Relaxed point defects in AlZnNO (Pca21)

Each is one defect in a periodic cell, named by the atoms that it adds and removes. Nearby atoms may have rearranged, and its site needn't be the most stable one. Unless it was free, the lattice is the bulk crystal's, which may come from another functional.

O in place of one Zn atom (Al16N16O17Zn15, charge -4), relaxed in r2SCAN:
64
Lattice="-5.4769 -6.3115 5.0969 5.4769 -6.3115 5.0969 -5.4769 6.3115 5.0969" pbc="T T T"
O 0.317 -2.324 2.075
Al -0.499 -0.769 2.563
O -2.655 -2.226 4.286
N -0.476 -0.624 4.416
N -3.271 0.704 4.401
O -0.347 -3.997 4.613
Al -2.218 -0.717 5.022
Al 0.434 -5.534 5.128
Al -4.967 -5.241 5.143
Zn -2.51 -3.98 5.064
Zn 3.05 -4.033 5.053
Zn 0.356 -2.239 5.104
Al -5.02 0.69 5.086
Zn -2.316 2.28 5.057
Zn -5.081 4.11 5.112
O -4.351 -3.585 5.827
N 3.277 -6.96 6.936
N -2.246 -0.73 6.912
O 0.331 -8.56 7.043
N -2.24 -7.036 6.974
N -4.945 -5.751 7.001
N 0.558 -5.61 6.976
N -4.99 0.684 6.964
O 3.1 -4.019 7.116
Zn -3.376 -2.383 7.071
O -2.48 2.255 7.084
O 0.368 -2.26 7.152
O -2.235 -4.112 7.254
Zn -5.751 -3.973 7.37
Zn 2.263 -8.572 7.538
Zn -3.187 -8.603 7.646
Al 2.286 -5.565 7.632
Al -3.254 0.697 7.627
Al -0.479 -7.055 7.655
Al -3.213 -5.578 7.657
Zn -0.36 -4.041 7.705
Al -6.017 -0.673 7.726
Al -0.505 -0.726 7.667
Zn -5.961 2.253 7.677
O -5.186 -2.193 7.804
O -0.725 -10.579 9.403
N -8.782 0.654 9.442
N -0.586 -6.899 9.457
N -3.275 -5.602 9.529
N -0.519 -0.664 9.517
N -3.35 0.651 9.488
N -6.12 -0.544 9.593
O -3.158 -8.555 9.69
O -0.291 -4.001 9.74
O -8.587 -2.273 9.685
O -5.871 -4.026 9.751
O -3.067 -2.266 9.79
Zn -5.054 -2.212 9.94
Zn -2.298 -4.006 10.097
Al -2.235 -7.04 10.165
Al -4.997 -5.522 10.176
Al -7.816 -0.702 10.214
Al -2.252 -0.724 10.166
N -2.227 -7.003 12.042
N -4.975 -5.634 12.029
O -2.4 -4.068 12.178
Zn -5.913 -3.992 12.648
Zn -3.142 -8.579 12.738
Al -3.252 -5.581 12.705

O in place of one Zn atom (Al16N16O17Zn15, charge +1, atomic moments summing to 0.8 μB), loosely relaxed in r2SCAN:
64
Lattice="-5.4769 -6.3115 5.0969 5.4769 -6.3115 5.0969 -5.4769 6.3115 5.0969" pbc="T T T"
O 0.369 -2.28 2.026
Al -0.467 -0.733 2.521
N -0.5 -0.671 4.385
N -3.259 0.686 4.412
O -2.928 -2.277 4.5
O -0.369 -4.014 4.569
Al -5.034 -5.554 5.063
Al 0.535 -5.459 5.066
Zn 3.201 -4.056 5.089
Zn -2.385 -4.009 5.076
Zn 0.348 -2.269 5.089
O -5.349 -1.838 5.091
Al -2.233 -0.76 5.066
Zn -2.271 2.275 5.084
Zn -5.079 4.04 5.09
Al -4.863 0.902 5.217
Al -0.443 -7.101 6.812
N 3.275 -6.998 6.943
N -4.93 -5.623 6.937
N 0.556 -5.583 6.944
N -2.189 -0.686 6.934
O 0.391 -8.627 7.011
N -2.249 -7.033 6.964
N -4.957 0.698 7.042
O -2.366 -4.053 7.131
O 3.098 -4.037 7.135
O 0.365 -2.292 7.128
O -2.387 2.276 7.108
Zn -5.88 -4.034 7.543
Zn -3.143 -2.273 7.547
O -5.117 -2.249 7.521
Al -3.208 -5.574 7.633
Al 2.282 -5.581 7.634
Zn -0.434 -4.044 7.635
Al -0.462 -0.743 7.629
Al -3.163 0.731 7.646
Zn -3.161 -8.62 7.658
Zn 2.306 -8.57 7.658
Zn -5.932 2.321 7.654
Al -5.95 -0.717 7.796
N -3.237 -5.63 9.511
N -0.517 -0.716 9.494
N -8.767 0.703 9.495
N -3.251 0.681 9.494
O -0.45 -10.444 9.594
O -5.849 -4.073 9.645
O -3.026 -2.293 9.642
O -3.122 -8.609 9.71
O -0.356 -4.077 9.692
O -8.592 -2.303 9.671
N -6.022 -0.661 9.739
N -0.465 -7.13 9.942
Zn -4.961 -2.377 9.937
Al -5.008 -5.568 10.172
Zn -2.322 -4.032 10.196
Al -2.244 -0.751 10.177
Al -7.864 -0.74 10.174
Al -2.484 -7.083 10.308
N -4.932 -5.634 12.029
N -2.189 -7.004 12.128
O -2.375 -4.035 12.211
Zn -3.175 -8.627 12.742
Al -3.232 -5.531 12.743
Zn -5.871 -4.029 12.741

O in place of one Zn atom (Al16N16O17Zn15, charge -1, atomic moments summing to 0.7 μB), loosely relaxed in r2SCAN:
64
Lattice="-5.4769 -6.3115 5.0969 5.4769 -6.3115 5.0969 -5.4769 6.3115 5.0969" pbc="T T T"
O 0.348 -2.287 2.031
Al -0.469 -0.741 2.543
N -0.497 -0.675 4.408
N -3.183 0.735 4.409
O -2.89 -2.292 4.513
O -0.383 -4.062 4.634
Al -5.03 -5.569 5.067
Al 0.481 -5.582 5.078
Zn 3.201 -4.052 5.082
Zn -2.405 -4.036 5.079
Zn 0.307 -2.303 5.113
O -5.379 -0.88 5.142
Al -2.24 -0.76 5.074
Zn -2.232 2.301 5.11
Zn -5.063 4.005 5.087
Al -4.794 0.834 5.247
N -2.246 -7.035 6.914
N -4.944 -5.642 6.94
O 0.401 -8.629 7.008
N 3.279 -7.014 6.965
N 0.546 -5.651 6.966
N -2.186 -0.679 6.953
O -2.359 -4.069 7.145
O 3.096 -4.038 7.128
N -4.891 0.78 7.075
O 0.356 -2.312 7.161
O -2.34 2.282 7.152
Al -0.469 -7.131 7.418
Zn -5.867 -4.028 7.547
O -5.068 -2.302 7.484
Zn -3.174 -8.614 7.635
Al -3.219 -5.592 7.617
Al 2.289 -5.581 7.636
Zn -0.418 -4.086 7.64
Zn -3.145 -2.278 7.56
Al -0.46 -0.754 7.642
Al -5.904 -0.749 7.577
Zn 2.31 -8.594 7.68
Al -3.151 0.747 7.698
Zn -5.924 2.301 7.713
N -0.846 -7.245 9.264
N -3.276 -5.638 9.492
N -6.038 -0.654 9.502
N -0.517 -0.74 9.507
N -8.769 0.673 9.486
N -3.251 0.657 9.547
O -0.423 -10.432 9.647
O -3.237 -8.668 9.685
O -0.321 -4.135 9.704
O -5.819 -4.05 9.671
O -8.582 -2.299 9.671
O -3.024 -2.317 9.677
Zn -5.013 -2.273 9.978
Al -7.766 -0.742 10.147
Al -2.467 -7.144 10.203
Al -5.008 -5.56 10.185
Zn -2.306 -4.075 10.19
Al -2.245 -0.774 10.2
N -2.203 -7.023 12.031
N -4.931 -5.643 12.047
O -2.366 -4.061 12.216
Zn -3.145 -8.606 12.736
Al -3.204 -5.585 12.726
Zn -5.823 -4.024 12.795

O in place of one Zn atom (Al16N16O17Zn15, charge -3, atomic moments summing to 0.8 μB), loosely relaxed in r2SCAN:
64
Lattice="-5.4769 -6.3115 5.0969 5.4769 -6.3115 5.0969 -5.4769 6.3115 5.0969" pbc="T T T"
O 0.331 -2.287 2.054
Al -0.496 -0.746 2.547
O -2.813 -2.247 4.401
N -0.501 -0.641 4.4
N -3.274 0.706 4.398
O -0.347 -3.989 4.594
Zn 3.08 -4.027 5.036
Al -2.243 -0.722 5.033
Al 0.44 -5.528 5.118
Al -5.015 -5.353 5.086
Zn -2.435 -4.019 5.056
Zn 0.37 -2.236 5.102
Al -5.024 0.694 5.078
Zn -2.326 2.282 5.056
Zn -5.078 4.101 5.093
O -4.413 -3.672 5.88
N 3.273 -6.97 6.941
N -2.237 -0.715 6.92
O 0.346 -8.562 7.025
N -2.233 -7.034 6.966
N -4.925 -5.69 6.987
N 0.549 -5.601 6.968
N -4.981 0.693 6.958
O 3.101 -4.022 7.11
O -2.464 2.263 7.081
O -2.269 -4.1 7.206
Zn -3.318 -2.362 7.198
O 0.358 -2.258 7.153
Zn -5.834 -3.985 7.487
Zn -3.174 -8.602 7.646
Zn 2.265 -8.571 7.589
Al -0.47 -7.06 7.647
Al 2.275 -5.564 7.63
Al -3.248 0.712 7.625
Zn -5.939 2.272 7.65
Al -3.187 -5.592 7.668
Zn -0.376 -4.04 7.699
Al -6.003 -0.675 7.714
Al -0.502 -0.72 7.657
O -5.162 -2.202 7.77
O -0.661 -10.512 9.411
N -8.783 0.662 9.45
N -0.582 -6.906 9.45
N -3.275 -5.606 9.528
N -0.523 -0.65 9.519
N -3.334 0.666 9.489
N -6.107 -0.548 9.579
O -3.153 -8.557 9.688
O -5.873 -4.039 9.707
O -0.309 -3.997 9.728
O -8.588 -2.269 9.675
O -3.057 -2.271 9.749
Zn -5.048 -2.212 9.948
Zn -2.305 -4.013 10.128
Al -2.227 -7.046 10.169
Al -5.004 -5.537 10.17
Al -7.804 -0.707 10.205
Al -2.265 -0.73 10.166
N -2.221 -7.002 12.045
N -4.972 -5.629 12.023
O -2.397 -4.051 12.2
Zn -5.91 -3.987 12.631
Zn -3.148 -8.576 12.729
Al -3.245 -5.577 12.703

O in place of one Al atom (Al15N16O17Zn16, charge +1), loosely relaxed in r2SCAN:
64
Lattice="-5.4769 -6.3115 5.0969 5.4769 -6.3115 5.0969 -5.4769 6.3115 5.0969" pbc="T T T"
O 0.351 -2.314 2.041
Al -0.501 -0.817 2.57
N -0.544 -0.69 4.425
N -3.275 0.678 4.422
O -0.439 -4.047 4.607
O -3.105 -2.279 4.601
O -5.088 -5.886 5.007
Al 0.451 -5.565 5.092
Zn -2.439 -4.069 5.085
Zn 3.144 -4.016 5.08
Zn 0.372 -2.299 5.097
Zn -5.078 -2.217 5.083
Al -2.278 -0.744 5.109
Al -5.013 0.75 5.09
Zn -2.277 2.237 5.07
Zn -4.982 3.935 5.148
N -2.198 -7.049 6.964
N 3.272 -7.006 6.973
N -4.935 -5.704 7.012
N 0.532 -5.614 6.956
N -2.182 -0.689 7.007
N -4.948 0.688 6.96
O 0.387 -8.573 7.077
O -2.386 -4.044 7.112
O 3.1 -4.043 7.139
O -5.099 -2.271 7.141
O -2.388 2.269 7.096
O 0.352 -2.26 7.184
Zn -5.881 -4.048 7.499
Zn 2.303 -8.592 7.646
Al -0.455 -7.06 7.633
Al -3.153 -5.599 7.612
Zn -0.423 -4.044 7.627
Zn -3.15 -2.281 7.628
Al -5.958 -0.741 7.624
Al -0.43 -0.696 7.563
Al -3.215 0.755 7.638
Zn -3.139 -8.622 7.674
Al 2.26 -5.566 7.652
Zn -5.914 2.238 7.662
N -0.554 -6.951 9.493
N -3.286 -5.602 9.48
N -6.029 -0.688 9.498
N -8.748 0.58 9.501
N -3.277 0.702 9.51
O -0.541 -10.061 9.594
O -5.817 -4.023 9.595
N -0.322 -0.611 9.62
O -3.181 -8.564 9.696
O -0.376 -4.016 9.681
O -8.579 -2.325 9.668
O -3.006 -2.24 9.677
Zn -5.039 -2.279 10.147
Al -2.284 -7.055 10.164
Al -5.015 -5.548 10.154
Zn -2.331 -4.037 10.191
Al -7.731 -0.841 10.219
Al -2.297 -0.682 10.236
N -2.221 -7.001 12.04
N -4.962 -5.572 12.03
O -2.394 -4.048 12.259
Zn -3.139 -8.598 12.712
Al -3.246 -5.585 12.69
Zn -5.892 -4.01 12.795

O in place of one Al atom (Al15N16O17Zn16, charge -1), loosely relaxed in r2SCAN:
64
Lattice="-5.4769 -6.3115 5.0969 5.4769 -6.3115 5.0969 -5.4769 6.3115 5.0969" pbc="T T T"
O 0.388 -2.288 2.033
Al -0.444 -0.747 2.454
N -0.524 -0.641 4.324
N -3.289 0.712 4.37
O -3.093 -2.247 4.54
N -3.246 -5.602 4.592
O -0.407 -4.027 4.574
Zn 3.158 -4.058 5.041
Zn 0.394 -2.25 5.009
Al -2.268 -0.707 5.014
Al 0.451 -5.554 5.087
Zn -5.057 -2.216 5.081
Al -5.004 0.758 5.096
Zn -2.302 2.26 5.057
Zn -5.041 4.1 5.072
Zn -2.351 -3.955 5.158
O -4.561 -5.984 5.379
N 3.285 -6.981 6.926
N -4.757 -5.647 6.866
N -2.241 -0.672 6.858
N -2.168 -7.026 6.997
N 0.53 -5.602 6.955
O 0.401 -2.283 7.009
N -4.958 0.703 6.963
O 0.361 -8.588 7.129
O 3.122 -4.028 7.119
O -5.094 -2.235 7.147
O -2.378 2.272 7.097
O -2.332 -3.998 7.182
Zn -5.835 -4.04 7.386
Zn 2.311 -8.565 7.597
Al 2.276 -5.552 7.605
Al -0.516 -0.792 7.586
Al -5.962 -0.721 7.647
Al -3.211 0.741 7.608
Zn -5.91 2.279 7.623
Zn -3.121 -8.61 7.663
Al -0.439 -7.052 7.663
Al -3.078 -5.563 7.685
Zn -0.361 -3.985 7.683
Zn -3.113 -2.221 7.703
N -0.789 -1.099 9.308
N -0.547 -6.946 9.522
N -3.268 -5.587 9.527
N -6.042 -0.666 9.513
N -3.307 0.688 9.481
O -5.851 -4.058 9.565
O -0.507 -10.087 9.672
O -3.134 -8.546 9.69
O -0.366 -4.048 9.71
O -8.557 -2.282 9.677
O -3.258 -2.306 9.738
Al -2.314 -0.776 10.148
Al -2.276 -7.03 10.211
Al -5.013 -5.543 10.176
Zn -2.311 -3.988 10.203
Zn -5.169 -2.303 10.183
Al -7.732 -0.785 10.249
N -2.238 -6.963 12.099
N -4.987 -5.622 12.055
O -2.416 -4.054 12.303
Zn -3.155 -8.59 12.709
Al -3.299 -5.571 12.805
Zn -5.879 -4.079 12.891

O in place of one Al atom (Al15N16O17Zn16, charge -3), loosely relaxed in r2SCAN:
64
Lattice="-5.4769 -6.3115 5.0969 5.4769 -6.3115 5.0969 -5.4769 6.3115 5.0969" pbc="T T T"
O 0.342 -2.278 2.067
Al -0.483 -0.7 2.52
N -0.571 -0.711 4.414
N -3.304 0.701 4.401
O -0.355 -4.01 4.592
O -3.145 -2.208 4.578
Al 0.416 -5.575 5.095
Zn 3.161 -4.071 5.064
Zn 0.423 -2.257 5.053
Zn -5.107 -2.247 5.09
Al -2.291 -0.705 5.073
Al -5.021 0.749 5.111
Zn -2.308 2.221 5.13
Zn -5.012 4.169 5.114
Zn -2.35 -3.842 5.288
N -2.23 -6.966 6.939
N -2.248 -0.65 6.916
N 3.226 -7.002 6.974
N 0.496 -5.593 6.967
N -4.98 0.703 6.985
O 3.052 -4.024 7.132
O 0.398 -2.27 7.059
O -5.112 -2.237 7.145
O 0.315 -8.578 7.174
N -4.945 -5.612 7.161
O -2.414 2.278 7.162
O -2.365 -3.973 7.258
Zn -5.891 -4.038 7.483
Zn -3.163 -8.561 7.62
Zn 2.282 -8.599 7.628
Al -0.505 -7.029 7.64
Al 2.241 -5.561 7.632
Al -0.488 -0.753 7.641
Zn -5.97 2.283 7.646
Al -3.244 -5.55 7.667
Zn -0.378 -3.973 7.71
Zn -3.149 -2.19 7.747
Al -5.974 -0.735 7.671
Al -3.238 0.747 7.659
N -0.818 -1.104 9.351
O -9.367 -0.015 9.387
N -8.151 0.954 9.355
N -0.551 -6.953 9.504
N -3.241 -5.61 9.547
N -6.007 -0.739 9.532
N -3.325 0.674 9.524
O -0.511 -10.132 9.656
O -3.12 -8.561 9.66
O -5.889 -4.056 9.681
O -0.331 -4.039 9.716
O -8.519 -2.369 9.728
O -3.279 -2.303 9.751
Al -5.017 -5.569 10.121
Zn -2.297 -3.986 10.13
Al -2.271 -7.047 10.193
Zn -5.177 -2.333 10.24
Al -2.33 -0.788 10.199
Al -7.797 -0.713 10.151
N -2.212 -7.022 12.05
N -4.972 -5.616 12.01
O -2.411 -3.999 12.133
Al -3.235 -5.576 12.72
Zn -3.166 -8.573 12.783
Zn -5.868 -4.109 12.877

O in place of one Al atom (Al15N16O17Zn16, charge +2, atomic moments summing to 0.7 μB), loosely relaxed in r2SCAN:
64
Lattice="-5.4769 -6.3115 5.0969 5.4769 -6.3115 5.0969 -5.4769 6.3115 5.0969" pbc="T T T"
O 0.337 -2.293 2.012
Al -0.501 -0.801 2.597
N -3.273 0.665 4.418
N -0.54 -0.708 4.451
O -0.471 -4.067 4.599
O -3.111 -2.292 4.592
O -4.883 -5.895 4.856
Al 0.446 -5.563 5.098
Zn -2.455 -4.081 5.087
Zn 3.145 -4.017 5.077
Zn 0.375 -2.324 5.079
Zn -5.045 -2.231 5.111
Al -2.276 -0.757 5.115
Al -5.008 0.746 5.089
Zn -2.286 2.222 5.09
Zn -4.989 3.933 5.123
N -2.218 -7.02 6.961
N 3.292 -6.996 6.957
N 0.535 -5.623 6.963
N -2.199 -0.694 7.006
N -4.956 0.692 6.956
O 0.384 -8.579 7.094
O -2.387 -4.046 7.097
O 3.101 -4.042 7.122
O -5.101 -2.254 7.144
O 0.364 -2.292 7.136
O -2.389 2.281 7.116
N -4.94 -5.625 7.279
Al -0.426 -0.732 7.485
Zn 2.316 -8.575 7.632
Al -0.461 -7.064 7.619
Al 2.27 -5.569 7.645
Zn -5.915 -3.993 7.592
Zn -0.422 -4.048 7.611
Zn -3.148 -2.285 7.643
Al -5.96 -0.73 7.638
Al -3.221 0.753 7.633
Zn -3.167 -8.604 7.654
Al -3.138 -5.571 7.683
Zn -5.912 2.247 7.654
N -0.555 -6.996 9.495
N -3.243 -5.594 9.542
N -6.057 -0.67 9.507
N -0.262 -0.577 9.469
N -9.01 0.53 9.477
N -3.276 0.709 9.509
O -0.503 -10.081 9.585
O -3.159 -8.582 9.679
O -5.826 -3.993 9.66
O -0.376 -4.025 9.67
O -8.588 -2.334 9.669
O -2.982 -2.224 9.685
Al -5.014 -5.541 10.128
Al -2.288 -7.07 10.192
Zn -2.316 -4.011 10.222
Zn -5.022 -2.247 10.161
Al -7.747 -0.863 10.223
Al -2.247 -0.658 10.217
N -4.979 -5.571 12.004
N -2.221 -7.026 12.06
O -2.405 -4.059 12.312
Al -3.26 -5.606 12.613
Zn -3.153 -8.62 12.711
Zn -5.899 -4.012 12.752

O in place of one Al atom (Al15N16O17Zn16, charge -2, atomic moments summing to 0.7 μB), loosely relaxed in r2SCAN:
64
Lattice="-5.4769 -6.3115 5.0969 5.4769 -6.3115 5.0969 -5.4769 6.3115 5.0969" pbc="T T T"
O 0.361 -2.267 2.058
Al -0.474 -0.699 2.532
N -0.571 -0.72 4.423
N -3.295 0.678 4.408
O -0.4 -4.023 4.595
O -3.126 -2.253 4.588
Al 0.42 -5.562 5.1
Zn 3.164 -4.064 5.073
Zn -5.094 -2.266 5.091
Zn 0.41 -2.267 5.069
Al -2.286 -0.734 5.087
Al -5.014 0.745 5.105
Zn -2.292 2.195 5.134
Zn -5.03 4.094 5.118
Zn -2.358 -3.934 5.251
N -2.237 -0.665 6.94
N -2.218 -6.968 6.968
N 3.242 -6.989 6.973
N 0.509 -5.602 6.965
N -4.974 0.709 6.979
O 0.337 -8.57 7.144
O 3.049 -4.013 7.137
O 0.386 -2.27 7.084
N -4.939 -5.597 7.217
O -2.36 -3.99 7.231
O -5.125 -2.228 7.157
O -2.402 2.273 7.16
Zn -5.903 -4.029 7.494
Zn -3.149 -8.577 7.642
Zn 2.289 -8.57 7.638
Al 2.251 -5.556 7.639
Al -0.474 -0.74 7.628
Zn -5.913 2.304 7.645
Al -0.484 -7.035 7.65
Al -3.234 -5.549 7.696
Zn -0.375 -3.994 7.678
Zn -3.173 -2.213 7.697
Al -5.977 -0.719 7.66
Al -3.231 0.748 7.655
N -8.506 0.957 9.273
N -0.75 -1.012 9.392
N -0.538 -6.966 9.51
N -6.074 -0.68 9.527
N -3.329 0.686 9.519
O -0.511 -10.142 9.649
N -3.226 -5.599 9.58
O -9.39 -0.108 9.578
O -3.134 -8.564 9.671
O -5.873 -4.022 9.69
O -0.331 -4.037 9.694
O -8.53 -2.402 9.724
O -3.234 -2.271 9.718
Al -5.026 -5.563 10.094
Zn -2.287 -3.963 10.11
Al -2.261 -7.062 10.183
Zn -5.157 -2.287 10.209
Al -7.81 -0.795 10.214
Al -2.325 -0.748 10.208
N -2.213 -7.01 12.045
N -4.972 -5.611 12.001
O -2.353 -3.957 12.13
Al -3.207 -5.505 12.53
Zn -3.168 -8.564 12.778
Zn -5.859 -4.091 12.867

N in place of one Zn atom (Al16N17O16Zn15, charge +1), loosely relaxed in r2SCAN:
64
Lattice="-5.4769 -6.3115 5.0969 5.4769 -6.3115 5.0969 -5.4769 6.3115 5.0969" pbc="T T T"
O 0.363 -2.276 2.027
Al -0.47 -0.725 2.523
N -0.492 -0.663 4.386
N -3.259 0.693 4.413
O -2.91 -2.257 4.486
O -0.371 -4.006 4.575
N -5.261 -1.968 5.012
Al -5.041 -5.539 5.068
Al 0.529 -5.455 5.067
Zn 3.173 -4.056 5.098
Zn -2.388 -3.995 5.076
Zn 0.341 -2.265 5.095
Al -2.222 -0.747 5.067
Zn -2.264 2.287 5.085
Zn -5.086 4.056 5.093
Al -4.826 0.961 5.245
Al -0.448 -7.106 6.8
N 3.274 -6.988 6.946
N -4.933 -5.614 6.94
N 0.552 -5.585 6.942
N -2.191 -0.679 6.935
O 0.39 -8.63 7.004
N -2.255 -7.028 6.963
N -4.961 0.696 7.035
O -2.369 -4.046 7.133
O 3.094 -4.03 7.141
O 0.359 -2.291 7.134
O -2.396 2.278 7.112
Zn 2.307 -8.568 7.639
Al -3.208 -5.569 7.633
Al 2.276 -5.576 7.633
Zn -5.883 -4.03 7.556
Zn -0.438 -4.047 7.629
O -5.112 -2.252 7.576
Zn -3.143 -2.268 7.551
Al -0.464 -0.738 7.631
Zn -3.164 -8.612 7.656
Al -3.17 0.731 7.653
Zn -5.933 2.322 7.664
Al -5.952 -0.718 7.794
N -3.227 -5.632 9.514
N -0.519 -0.701 9.494
N -8.775 0.719 9.503
N -3.259 0.679 9.498
O -0.473 -10.428 9.596
O -3.125 -8.603 9.712
O -5.849 -4.073 9.66
O -0.358 -4.08 9.691
O -8.601 -2.294 9.678
O -3.015 -2.289 9.651
N -6.032 -0.647 9.746
N -0.429 -7.377 9.821
Zn -4.959 -2.366 9.907
Al -5.004 -5.562 10.178
Zn -2.325 -4.029 10.204
Al -7.872 -0.728 10.179
Al -2.244 -0.745 10.182
Al -2.505 -7.083 10.333
N -4.929 -5.632 12.034
N -2.187 -7 12.132
O -2.374 -4.036 12.216
Zn -5.876 -4.029 12.73
Zn -3.178 -8.618 12.751
Al -3.229 -5.533 12.752

N in place of one Zn atom (Al16N17O16Zn15, charge -1), loosely relaxed in r2SCAN:
64
Lattice="-5.4769 -6.3115 5.0969 5.4769 -6.3115 5.0969 -5.4769 6.3115 5.0969" pbc="T T T"
O 0.35 -2.279 2.027
Al -0.468 -0.74 2.542
N -0.491 -0.679 4.407
N -3.135 0.762 4.383
O -2.934 -2.264 4.516
O -0.407 -4.063 4.64
Al -5.031 -5.564 5.068
Al 0.464 -5.592 5.058
Zn 3.193 -4.066 5.068
Zn -2.428 -4.014 5.073
Zn 0.292 -2.312 5.117
Al -2.235 -0.745 5.066
Zn -2.191 2.32 5.111
Zn -5.068 4.029 5.087
Al -4.72 0.904 5.232
N -5.528 -0.795 5.258
N -2.228 -7.032 6.911
N -4.942 -5.646 6.94
N -2.194 -0.672 6.945
O 0.386 -8.614 7.032
N 3.282 -7.016 6.96
N 0.544 -5.651 6.96
O -2.364 -4.071 7.141
O 3.099 -4.035 7.109
N -4.888 0.83 7.06
O -2.333 2.281 7.148
O 0.336 -2.306 7.16
Al -5.911 -0.763 7.425
Al -0.469 -7.117 7.455
Zn -5.867 -4.032 7.534
O -5.048 -2.317 7.477
Zn -3.171 -8.613 7.616
Al -3.214 -5.6 7.611
Al 2.296 -5.576 7.614
Zn -0.423 -4.083 7.626
Zn -3.129 -2.279 7.561
Al -0.468 -0.741 7.637
Zn 2.299 -8.591 7.665
Al -3.155 0.753 7.696
Zn -5.936 2.316 7.721
N -0.818 -7.284 9.356
N -6.044 -0.643 9.435
N -3.25 -5.669 9.488
N -0.524 -0.726 9.501
N -3.26 0.648 9.54
N -8.773 0.682 9.491
O -0.423 -10.424 9.651
O -3.267 -8.703 9.666
O -0.303 -4.107 9.686
O -5.786 -4.047 9.66
O -8.581 -2.296 9.691
O -3.02 -2.327 9.678
Zn -5.021 -2.247 9.916
Al -7.749 -0.732 10.132
Al -2.502 -7.2 10.22
Al -4.994 -5.563 10.18
Zn -2.294 -4.091 10.186
Al -2.249 -0.778 10.196
N -2.271 -7.048 12.044
N -4.939 -5.633 12.041
O -2.374 -4.065 12.214
Al -3.218 -5.589 12.731
Zn -3.172 -8.629 12.767
Zn -5.821 -4.018 12.792

N in place of one Zn atom (Al16N17O16Zn15, charge -3), loosely relaxed in r2SCAN:
64
Lattice="-5.4769 -6.3115 5.0969 5.4769 -6.3115 5.0969 -5.4769 6.3115 5.0969" pbc="T T T"
O 0.363 -2.256 2.06
Al -0.475 -0.73 2.561
O -2.771 -2.344 4.443
N -0.516 -0.661 4.422
N -3.266 0.672 4.384
O -0.333 -4.023 4.624
Al 0.475 -5.59 5.027
Al -5.026 -5.589 5.067
Zn -2.348 -4.062 5.081
Zn 3.204 -4.028 5.075
Zn 0.38 -2.263 5.092
Al -2.293 -0.783 5.064
Zn -2.342 2.243 5.093
Zn -5.061 3.983 5.108
Al -4.971 0.564 5.165
N -5.427 -1.27 5.44
N -2.227 -7.012 6.904
N -4.942 -5.643 6.942
N 0.552 -5.635 6.902
N -2.2 -0.679 6.948
O 0.376 -8.588 7.042
N 3.286 -6.998 6.953
N -4.91 0.829 7.037
O -2.34 -4.074 7.146
O 3.09 -4.039 7.136
O 0.344 -2.3 7.145
O -2.352 2.289 7.136
Al -5.876 -0.827 7.299
Al -0.465 -7.079 7.541
Zn -3.139 -8.587 7.634
Zn 2.284 -8.586 7.646
Al -3.211 -5.593 7.634
Al 2.262 -5.588 7.622
Zn -5.88 -4.046 7.565
Zn -3.115 -2.288 7.575
Al -0.47 -0.744 7.64
Zn -0.381 -4.102 7.688
O -5.016 -2.37 7.73
Al -3.196 0.762 7.66
Zn -5.927 2.305 7.694
N -0.709 -6.852 9.336
N -6.051 -0.619 9.431
N -3.313 -5.624 9.501
N -0.509 -0.758 9.506
N -8.77 0.678 9.499
N -3.24 0.669 9.518
O -0.447 -10.504 9.617
O -3.136 -8.607 9.677
O -5.896 -4.069 9.718
O -0.307 -4.082 9.715
O -8.579 -2.294 9.675
O -3.015 -2.309 9.71
Zn -5.065 -2.253 9.902
Al -7.732 -0.736 10.129
Al -2.286 -7.08 10.189
Al -5.024 -5.552 10.205
Zn -2.277 -4.087 10.164
Al -2.242 -0.761 10.19
N -2.281 -6.997 12.052
N -4.957 -5.622 12.065
O -2.385 -4.052 12.207
Zn -3.152 -8.589 12.732
Al -3.224 -5.571 12.735
Zn -5.841 -3.989 12.782

N in place of one Al atom (Al15N17O16Zn16, charge +2), loosely relaxed in r2SCAN:
64
Lattice="-5.4769 -6.3115 5.0969 5.4769 -6.3115 5.0969 -5.4769 6.3115 5.0969" pbc="T T T"
O 0.353 -2.32 2.03
Al -0.525 -0.842 2.523
N -0.538 -0.666 4.369
N -3.286 0.687 4.433
O -0.468 -4.046 4.623
O -3.11 -2.27 4.6
Zn 3.158 -4.006 5.047
Al 0.454 -5.555 5.103
Zn -2.435 -4.027 5.111
Zn 0.35 -2.274 5.108
Zn -5.098 -2.224 5.061
Al -2.269 -0.733 5.109
Al -5.026 0.744 5.099
Zn -2.264 2.234 5.067
N -4.764 -6.075 5.224
Zn -4.965 3.87 5.15
N -4.858 -5.837 6.56
N -2.21 -7.054 6.968
N 3.254 -6.999 6.981
N 0.519 -5.604 6.968
N -2.163 -0.68 7.015
N -4.956 0.695 6.967
O 0.363 -8.571 7.07
O 3.102 -4.059 7.128
O -2.415 -4.04 7.107
O -5.089 -2.26 7.141
O -2.383 2.278 7.094
O 0.342 -2.243 7.209
Zn -5.925 -3.987 7.438
Zn 2.273 -8.581 7.649
Al -0.46 -7.054 7.644
Al -3.136 -5.595 7.599
Zn -0.431 -4.031 7.633
Zn -3.14 -2.256 7.647
Al -5.968 -0.728 7.626
Al -0.416 -0.665 7.616
Al -3.215 0.758 7.632
Zn -3.139 -8.634 7.697
Al 2.246 -5.567 7.664
Zn -5.928 2.232 7.678
N -3.312 -5.6 9.447
N -0.578 -6.952 9.505
O -5.808 -4.024 9.51
N -6.043 -0.666 9.5
N -3.274 0.706 9.507
O -0.478 -10.156 9.674
O -3.193 -8.557 9.714
O -0.414 -4.021 9.69
O -8.58 -2.315 9.661
O -2.985 -2.227 9.696
N -0.241 -0.495 9.679
N -9.072 0.549 9.672
Al -5.031 -5.535 10.142
Zn -5.032 -2.272 10.134
Al -2.308 -7.038 10.181
Zn -2.366 -4.042 10.215
Al -7.705 -0.876 10.24
Al -2.272 -0.656 10.25
N -4.987 -5.546 12.016
N -2.254 -6.982 12.08
O -2.43 -4.069 12.355
Zn -3.151 -8.616 12.695
Al -3.308 -5.594 12.72
Zn -5.906 -3.995 12.847
